Relaxed structures: P42/nmc HfO2(100) on Pm-3m SrZrO3(110)

4 cells of HfO2(100) on 3 of SrZrO3(110), with [010] along [1-11]; the film is strained by +0.6% and −1.6% in the plane and +0.2% along its normal. The learned potential PET-MAD placed the film on the substrate, for up to three pairs of terminations. DFT then relaxed up to 6 Å on each side of the interface, with the rest of the substrate held and the rest of the film rigid, and the same atoms of each slab alone.

The interface (44 Hf, 151 O, 21 Sr and 21 Zr atoms), relaxed in r2SCAN+rVV10:
237
Lattice="4.1398 5.8546 0 -8.2797 5.8546 0 0 0 53.76" pbc="T T F"
O -6.205 4.827 7.335
O -2.065 4.827 7.335
O 2.075 4.827 7.335
O 0.002 2.68 8.044
O -4.138 8.534 8.044
O 0.002 8.535 8.044
Sr 0.002 0.119 8.192
Zr -2.068 3.133 8.247
Zr 2.072 3.133 8.247
Sr -4.138 5.974 8.192
Sr 0.002 5.974 8.192
Zr -2.068 8.988 8.247
O -6.208 7.019 9.406
O -2.068 7.019 9.406
O 2.071 7.019 9.406
O -2.071 4.005 10.007
O 2.069 4.005 10.007
O -2.071 9.86 10.007
O -4.139 5.761 11.125
O 0 5.761 11.125
Zr -6.21 5.888 11.084
Zr -2.07 5.888 11.084
Zr 2.07 5.888 11.084
O -4.139 11.615 11.125
Sr -4.14 3.079 11.29
Sr 0 3.079 11.29
Sr -4.14 8.934 11.29
O -2.07 1.464 12.6
O -6.21 4.391 12.6
O -2.07 4.391 12.6
O 2.07 4.391 12.6
O -6.21 7.318 12.6
O -2.07 7.318 12.6
Sr 0 0 14.064
O -4.14 2.927 14.064
Zr -2.07 2.927 14.064
O 0 2.927 14.064
Zr 2.07 2.927 14.064
Sr -4.14 5.855 14.064
Sr 0 5.855 14.064
O -4.14 8.782 14.064
Zr -2.07 8.782 14.064
O -2.07 1.464 15.528
O -6.21 4.391 15.528
O -2.07 4.391 15.528
O 2.07 4.391 15.528
O -6.21 7.318 15.528
O -2.07 7.318 15.528
O 0 0 16.991
Sr -4.14 2.927 16.991
Sr 0 2.927 16.991
Zr -6.21 5.855 16.991
O -4.14 5.855 16.991
Zr -2.07 5.855 16.991
O 0 5.855 16.991
Zr 2.07 5.855 16.991
Sr -4.14 8.782 16.991
O -2.07 1.464 18.455
O -6.21 4.391 18.455
O -2.07 4.391 18.455
O 2.07 4.391 18.455
O -6.21 7.318 18.455
O -2.07 7.318 18.455
Sr 0 0 19.919
O -4.14 2.927 19.919
Zr -2.07 2.927 19.919
O 0 2.927 19.919
Zr 2.07 2.927 19.919
Sr -4.14 5.855 19.919
Sr 0 5.855 19.919
O -4.14 8.782 19.919
Zr -2.07 8.782 19.919
O -2.07 1.464 21.382
O -6.21 4.391 21.382
O -2.07 4.391 21.382
O 2.07 4.391 21.382
O -6.21 7.318 21.382
O -2.07 7.318 21.382
Sr -0.124 2.884 22.616
O 0.003 0.218 22.753
O -4.134 5.665 22.806
Sr -4.238 8.777 22.754
Sr -3.933 3.055 22.861
Zr -6.225 5.835 22.865
O -0.001 5.769 22.888
Zr -2.062 5.912 22.866
Zr 2.08 5.886 22.868
O -2.232 1.597 24.12
O -2.595 10.057 24.127
O -2.071 4.356 24.232
O 2.46 4.366 24.429
O -5.8 7.192 24.411
O -2.159 7.209 24.541
O 0.171 2.338 24.971
Sr 0.159 6.543 25.548
O -4.347 3.163 25.611
Sr 3.979 5.922 25.592
Zr 1.962 2.844 25.762
Zr -1.467 3.289 25.777
Sr -4.008 5.689 25.772
Zr -2.176 8.956 25.752
O -4.163 8.291 26.364
O 0.406 4.261 26.502
O -6.437 5.021 26.621
O -1.962 1.577 26.709
O -1.98 4.691 27.237
O -6.345 7.881 27.689
O -2.221 8.614 28.128
Hf -0.24 4.781 28.402
O 1.785 5.49 28.417
O -0.224 6.954 28.354
Hf -4.46 7.959 28.416
O -4.541 5.796 28.52
Hf -6.429 4.802 28.581
Hf 1.795 7.5 28.639
O -4.28 10.023 28.628
O -0.611 2.789 28.76
Hf -1.305 7.779 29.872
O -3.286 2.874 30.043
Hf 2.755 4.811 30.071
O -1.493 5.471 30.071
O -7.279 5.92 30.093
O -3.292 7.286 30.22
O -5.586 8.443 30.197
Hf 0.544 2.129 30.346
O -5.501 4.013 30.306
Hf -3.588 5.113 30.298
O -1.371 1.026 30.408
O 0.786 4.252 30.353
O -0.693 7.383 31.846
O -0.657 2.946 31.942
O -4.744 5.909 31.886
O -4.766 10.344 31.946
Hf -2.583 2.09 32.011
Hf -6.686 5.046 32.019
Hf -0.495 5.057 31.988
Hf -4.578 8.007 32.026
O -2.721 4.419 32.055
O -6.84 7.34 32.107
O 1.298 5.955 32.25
O -2.803 8.903 32.251
O -1.323 1.253 33.796
Hf 0.545 2.127 33.795
O -3.393 2.72 33.795
O -5.463 4.181 33.796
O 0.747 4.181 33.796
Hf -3.595 5.055 33.795
Hf 2.615 5.055 33.795
O -7.532 5.648 33.795
O -1.323 5.648 33.795
O -3.393 7.108 33.796
Hf -1.525 7.982 33.795
O -5.463 8.575 33.795
Hf -2.56 2.123 35.581
O -0.691 2.998 35.582
O -2.76 4.458 35.582
Hf -6.699 5.051 35.581
Hf -0.49 5.051 35.581
O -4.83 5.925 35.582
O 1.379 5.925 35.582
O -6.9 7.386 35.582
O -0.69 7.386 35.582
Hf -4.63 7.978 35.581
O -2.761 8.852 35.582
O -4.83 10.313 35.582
O -1.323 1.253 37.368
Hf 0.545 2.127 37.367
O -3.393 2.72 37.367
O -5.463 4.181 37.368
O 0.747 4.181 37.368
Hf -3.595 5.055 37.367
Hf 2.615 5.055 37.367
O -7.532 5.648 37.367
O -1.323 5.648 37.367
O -3.393 7.108 37.368
Hf -1.525 7.982 37.367
O -5.463 8.575 37.367
Hf -2.56 2.123 39.153
O -0.691 2.998 39.154
O -2.76 4.458 39.154
Hf -6.699 5.051 39.153
Hf -0.49 5.051 39.153
O -4.83 5.925 39.154
O 1.379 5.925 39.154
O -6.9 7.386 39.154
O -0.69 7.386 39.154
Hf -4.63 7.978 39.153
O -2.761 8.852 39.154
O -4.83 10.313 39.154
O -1.323 1.253 40.94
Hf 0.545 2.127 40.939
O -3.393 2.72 40.939
O -5.463 4.181 40.94
O 0.747 4.181 40.94
Hf -3.595 5.055 40.939
Hf 2.615 5.055 40.939
O -7.532 5.648 40.939
O -1.323 5.648 40.939
O -3.393 7.108 40.94
Hf -1.525 7.982 40.939
O -5.463 8.575 40.939
Hf -2.517 2.093 42.626
O -0.709 3.013 42.623
Hf -6.657 5.02 42.626
Hf -0.447 5.02 42.626
O -4.849 5.94 42.623
O 1.361 5.94 42.623
Hf -4.587 7.948 42.626
O -2.779 8.867 42.623
O -2.766 4.478 42.775
O -6.906 7.406 42.775
O -0.696 7.406 42.775
O -4.836 10.333 42.775
O -3.223 2.603 44.54
O -7.363 5.53 44.54
O -1.154 5.53 44.54
O -5.293 8.457 44.54
O -1.128 1.118 44.562
O -5.268 4.045 44.562
O 0.942 4.045 44.562
O -3.198 6.973 44.562
Hf 0.864 1.904 44.804
Hf -3.276 4.832 44.804
Hf 2.934 4.832 44.804
Hf -1.206 7.759 44.804
Hf -2.204 1.879 46.102
Hf -6.343 4.807 46.102
Hf -0.134 4.807 46.102
Hf -4.273 7.734 46.102
O -0.249 2.691 46.424
O -2.216 4.084 46.365
O -4.389 5.619 46.424
O 1.82 5.619 46.424
O -6.356 7.011 46.365
O -0.146 7.011 46.365
O -2.319 8.546 46.424
O -4.286 9.939 46.365

The strained slab of P42/nmc HfO2(100) alone (44 Hf and 88 O atoms), relaxed in r2SCAN+rVV10:
132
Lattice="4.1398 5.8546 0 -8.2797 5.8546 0 0 0 32" pbc="T T F"
O -0.255 2.699 6.96
O -2.225 4.092 7.011
O -4.394 5.627 6.96
O 1.814 5.626 6.96
O -6.364 7.019 7.011
O -0.154 7.021 7.011
O -2.325 8.553 6.96
O -4.294 9.947 7.011
Hf -2.214 1.889 7.274
Hf -6.353 4.816 7.274
Hf -0.143 4.815 7.274
Hf -4.283 7.743 7.274
Hf 0.852 1.916 8.572
Hf -3.288 4.844 8.573
Hf 2.922 4.844 8.572
Hf -1.218 7.771 8.572
O -1.143 1.131 8.817
O -3.239 2.615 8.827
O -5.283 4.058 8.817
O 0.927 4.058 8.818
O -7.379 5.542 8.826
O -1.169 5.542 8.826
O -3.213 6.986 8.818
O -5.309 8.47 8.826
O -2.767 4.479 10.597
O -6.907 7.407 10.597
O -0.697 7.406 10.597
O -4.837 10.334 10.597
Hf -2.521 2.101 10.735
O -0.708 3.016 10.739
Hf -6.661 5.028 10.735
Hf -0.452 5.028 10.735
O -4.848 5.943 10.739
O 1.362 5.943 10.739
Hf -4.591 7.955 10.735
O -2.777 8.87 10.739
O -1.33 1.262 12.428
Hf 0.538 2.136 12.427
O -3.4 2.729 12.427
O -5.47 4.189 12.428
O 0.739 4.189 12.428
Hf -3.602 5.063 12.427
Hf 2.608 5.063 12.427
O -7.54 5.656 12.427
O -1.33 5.656 12.427
O -3.4 7.116 12.428
Hf -1.532 7.99 12.427
O -5.47 8.584 12.427
Hf -2.567 2.132 14.213
O -0.698 3.006 14.213
O -2.767 4.467 14.213
Hf -6.706 5.059 14.213
Hf -0.497 5.059 14.213
O -4.838 5.933 14.213
O 1.372 5.933 14.213
O -6.907 7.394 14.213
O -0.697 7.394 14.213
Hf -4.637 7.986 14.213
O -2.768 8.861 14.213
O -4.837 10.321 14.213
O -1.33 1.262 15.999
Hf 0.538 2.136 15.999
O -3.4 2.729 15.998
O -5.47 4.189 15.999
O 0.739 4.189 15.999
Hf -3.602 5.063 15.999
Hf 2.608 5.063 15.999
O -7.54 5.656 15.998
O -1.33 5.656 15.998
O -3.4 7.116 15.999
Hf -1.532 7.99 15.999
O -5.47 8.584 15.998
Hf -2.567 2.132 17.785
O -0.698 3.006 17.785
O -2.767 4.467 17.785
Hf -6.706 5.059 17.785
Hf -0.497 5.059 17.785
O -4.838 5.933 17.785
O 1.372 5.933 17.785
O -6.907 7.394 17.785
O -0.697 7.394 17.785
Hf -4.637 7.986 17.785
O -2.768 8.861 17.785
O -4.837 10.321 17.785
O -1.33 1.262 19.572
Hf 0.538 2.136 19.571
O -3.4 2.729 19.57
O -5.47 4.189 19.572
O 0.739 4.189 19.572
Hf -3.602 5.063 19.571
Hf 2.608 5.063 19.571
O -7.54 5.656 19.57
O -1.33 5.656 19.57
O -3.4 7.116 19.572
Hf -1.532 7.99 19.571
O -5.47 8.584 19.57
Hf -2.524 2.102 21.258
O -0.716 3.021 21.255
Hf -6.664 5.029 21.258
Hf -0.454 5.029 21.258
O -4.856 5.948 21.255
O 1.354 5.948 21.255
Hf -4.594 7.956 21.258
O -2.786 8.876 21.255
O -2.773 4.487 21.406
O -6.913 7.414 21.406
O -0.704 7.414 21.406
O -4.843 10.341 21.406
O -1.135 1.126 23.193
O -3.231 2.611 23.172
O -5.275 4.054 23.193
O 0.935 4.054 23.193
O -7.37 5.538 23.172
O -1.161 5.538 23.172
O -3.205 6.981 23.193
O -5.3 8.466 23.172
Hf 0.857 1.913 23.435
Hf -3.283 4.84 23.435
Hf 2.927 4.84 23.435
Hf -1.213 7.768 23.435
Hf -2.211 1.888 24.734
Hf -6.35 4.815 24.734
Hf -0.141 4.815 24.734
Hf -4.28 7.742 24.734
O -2.223 4.093 24.996
O -6.363 7.02 24.996
O -0.154 7.02 24.996
O -4.293 9.947 24.996
O -0.257 2.7 25.056
O -4.396 5.627 25.056
O 1.813 5.627 25.056
O -2.326 8.555 25.056
